Relaxed structures: In0.6875Ga0.3125As/In0.875Al0.125As0.25P0.75 on In0.5Al0.5As(001)

Each layer is strained to the substrate's lattice, and an alloy is one quasirandom cell.

Bulk In0.875Al0.125As0.25P0.75, strained in its (001) plane (2 Al, 4 As, 14 In and 12 P atoms), relaxed in r2SCAN+rVV10:
32
Lattice="8.3099 0 0 0 8.3099 0 0 0 11.7614" pbc="T T T"
In 4.175 0.021 0.63
In 4.179 4.136 0.724
In 8.297 8.29 0.661
In 8.293 4.169 0.758
As 2.09 0.004 2.19
P 2.1 4.152 2.221
P 6.215 4.159 2.243
As 6.226 8.304 2.218
In 2.102 2.101 3.736
In 6.215 2.107 3.731
In 6.21 6.201 3.745
In 2.109 6.211 3.752
P 4.165 1.993 5.25
P 8.307 2.097 5.161
P 8.297 6.213 5.19
P 4.179 6.321 5.278
Al 4.216 0.014 6.605
In 8.246 0.017 6.616
In 4.174 4.146 6.65
In 8.284 4.137 6.665
As 2.18 8.3 7.984
P 6.119 0.095 8.076
P 2.08 4.163 8.07
P 6.22 4.061 8.161
In 2.13 2.1 9.52
Al 6.165 2.072 9.475
In 6.211 6.243 9.513
In 2.091 6.207 9.552
P 4.266 2.104 10.921
As 8.196 2.092 10.892
P 4.161 6.208 11.011
P 8.299 6.212 10.983

A superlattice of the two layers (2 Al, 30 As, 6 Ga, 40 In and 18 P atoms), relaxed in r2SCAN:
96
Lattice="8.3099 0 0 0 8.3099 0 0 0 35.7372" pbc="T T T"
Ga 4.147 0.004 0.718
In 4.144 4.149 0.742
In 0.015 4.156 0.737
In 0.014 -0.001 0.769
As 2.203 0.005 2.227
As 6.114 0.014 2.195
As 6.236 4.141 2.261
As 2.079 4.152 2.297
In 2.123 2.07 3.836
In 6.192 2.071 3.82
In 2.126 6.242 3.824
In 6.192 6.24 3.766
As 8.307 2.066 5.34
As 8.289 6.246 5.291
As 4.187 6.134 5.419
As 4.162 2.181 5.464
Ga 4.177 4.18 6.898
In 8.284 4.178 6.881
In 4.18 8.293 6.876
In 8.28 8.289 6.88
As 2.181 4.254 8.322
As 6.125 4.156 8.413
As 2.078 8.213 8.381
As 6.226 0.003 8.473
In 2.111 2.085 9.793
Ga 6.186 2.078 9.802
Ga 2.12 6.232 9.785
Ga 6.197 6.233 9.793
As 0.003 6.212 11.077
As 8.206 2.097 11.166
As 4.159 6.319 11.21
As 4.247 1.984 11.298
In 4.179 4.174 12.717
In 8.286 4.181 12.702
Ga 4.182 8.285 12.714
In 8.29 8.284 12.673
As 2.166 8.307 14.133
As 2.072 4.153 14.225
As 6.149 8.283 14.19
As 6.238 4.172 14.283
In 2.092 2.057 15.755
In 6.221 2.057 15.782
In 2.093 6.247 15.754
In 6.221 6.247 15.822
As 0.013 2.088 17.328
As 4.146 2.1 17.348
As 0.023 6.219 17.338
As 4.135 6.21 17.359
In 0.015 0 18.864
In 4.144 0.002 18.867
In 0.021 4.153 18.951
In 4.14 4.155 18.955
P 6.225 4.156 20.405
As 2.079 8.301 20.433
As 6.235 8.308 20.394
P 2.09 4.164 20.464
In 2.102 2.099 21.947
In 6.214 2.111 21.907
In 6.221 6.199 21.913
In 2.097 6.212 21.988
P 8.297 2.097 23.345
P 4.174 1.993 23.432
P 8.28 6.214 23.39
P 4.195 6.32 23.456
Al 4.224 0.013 24.774
In 8.24 0.022 24.797
In 4.18 4.147 24.82
In 8.279 4.133 24.843
As 2.183 8.299 26.142
P 6.116 0.095 26.244
P 2.083 4.162 26.227
P 6.218 4.06 26.325
Al 6.163 2.073 27.625
In 2.133 2.101 27.671
In 2.093 6.205 27.703
In 6.21 6.241 27.664
As 8.193 2.096 29.026
P 4.27 2.109 29.06
P 8.296 6.207 29.121
P 4.164 6.204 29.154
In 4.184 0.024 30.512
In 8.291 8.291 30.54
In 4.19 4.134 30.623
In 8.281 4.166 30.652
As 2.09 0.014 32.041
P 2.098 4.143 32.084
As 6.228 8.304 32.099
P 6.217 4.157 32.154
In 2.096 2.096 33.593
In 6.219 2.091 33.627
In 2.107 6.215 33.572
In 6.209 6.216 33.637
P 0.014 2.075 35.038
P 0.021 6.235 35.029
P 4.145 1.986 35.108
P 4.14 6.322 35.118
